Relaxed surfaces of Hf9AlSi4 (Fmmm)

Miller indices refer to the conventional cell with roughly a = 9.2 Å, b = 5.2 Å, c = 86.2 Å. A slab's termination, or an adsorbate's site, needn't be the most stable one. Unless it was free, the lattice is the bulk crystal's, which may come from another functional.

A (001) slab (4 Al, 36 Hf and 16 Si atoms), relaxed in r2SCAN with the first 42 atoms held:
56
Lattice="5.1986 0 0 -2.5993 4.6165 0 0 0 56.8033" pbc="T T F"
Hf 0 0 12.9
Hf 2.599 1.488 14.14
Hf 0 3.129 14.14
Hf 0 0 15.641
Si -1.3 2.308 16.474
Si 1.3 2.308 16.474
Hf 2.599 0 17.346
Hf 0 1.449 18.796
Hf 2.599 3.167 18.796
Hf 2.599 0 20.248
Si -1.3 2.308 21.114
Si 1.3 2.308 21.114
Hf 0 0 21.979
Hf 2.599 1.448 23.43
Hf 0 3.168 23.43
Hf 0 0 24.882
Si -1.3 2.308 25.748
Si 1.3 2.308 25.748
Hf 2.599 0 26.617
Hf 0 1.45 28.067
Hf 2.599 3.167 28.067
Hf 2.599 0 29.517
Si -1.3 2.308 30.386
Si 1.3 2.308 30.386
Hf 0 0 31.255
Hf 2.599 1.45 32.705
Hf 0 3.167 32.705
Hf 0 0 34.155
Si -1.3 2.308 35.024
Si 1.3 2.308 35.024
Hf 2.599 0 35.89
Hf 0 1.448 37.342
Hf 2.599 3.168 37.342
Hf 2.599 0 38.793
Si -1.3 2.308 39.659
Si 1.3 2.308 39.659
Hf 0 0 40.524
Hf 2.599 1.449 41.976
Hf 0 3.167 41.976
Hf 0 0 43.426
Si -1.3 2.308 44.298
Si 1.3 2.308 44.298
Hf 0 0 7.473
Hf 2.599 1.538 8.881
Hf 0 3.079 8.881
Hf 0 0 10.074
Si 2.599 0 11.511
Al -1.3 2.308 11.504
Al 1.3 2.308 11.504
Hf 2.599 0 45.159
Hf 0 1.474 46.594
Hf 2.599 3.143 46.594
Hf 2.599 0 48.13
Si 0 0 49.04
Al -1.3 2.308 49.214
Al 1.3 2.308 49.214

A (001) slab (4 Al, 36 Hf and 16 Si atoms), relaxed in r2SCAN with the first 43 atoms held:
56
Lattice="5.1986 0 0 -2.5993 4.6165 0 0 0 56.7551" pbc="T T F"
Si 0 0 12.852
Al -1.3 2.308 12.856
Al 1.3 2.308 12.856
Hf 2.599 0 14.284
Hf 0 1.488 15.523
Hf 2.599 3.129 15.523
Hf 2.599 0 17.024
Si -1.3 2.308 17.857
Si 1.3 2.308 17.857
Hf 0 0 18.729
Hf 2.599 1.449 20.18
Hf 0 3.167 20.18
Hf 0 0 21.631
Si -1.3 2.308 22.497
Si 1.3 2.308 22.497
Hf 2.599 0 23.362
Hf 0 1.448 24.814
Hf 2.599 3.168 24.814
Hf 2.599 0 26.265
Si -1.3 2.308 27.132
Si 1.3 2.308 27.132
Hf 0 0 28.001
Hf 2.599 1.45 29.451
Hf 0 3.167 29.451
Hf 0 0 30.901
Si -1.3 2.308 31.769
Si 1.3 2.308 31.769
Hf 2.599 0 32.638
Hf 0 1.45 34.088
Hf 2.599 3.167 34.088
Hf 2.599 0 35.538
Si -1.3 2.308 36.407
Si 1.3 2.308 36.407
Hf 0 0 37.274
Hf 2.599 1.448 38.725
Hf 0 3.168 38.725
Hf 0 0 40.177
Si -1.3 2.308 41.042
Si 1.3 2.308 41.042
Hf 2.599 0 41.907
Hf 0 1.449 43.359
Hf 2.599 3.167 43.359
Hf 2.599 0 44.809
Al -1.3 2.308 7.57
Al 1.3 2.308 7.57
Si 0 0 7.797
Hf 2.599 0 8.642
Hf 0 1.546 10.221
Hf 2.599 3.071 10.221
Hf 2.599 0 11.429
Si -1.3 2.308 45.671
Si 1.3 2.308 45.671
Hf 0 0 46.531
Hf 2.599 1.472 47.99
Hf 0 3.144 47.99
Hf 0 0 49.34
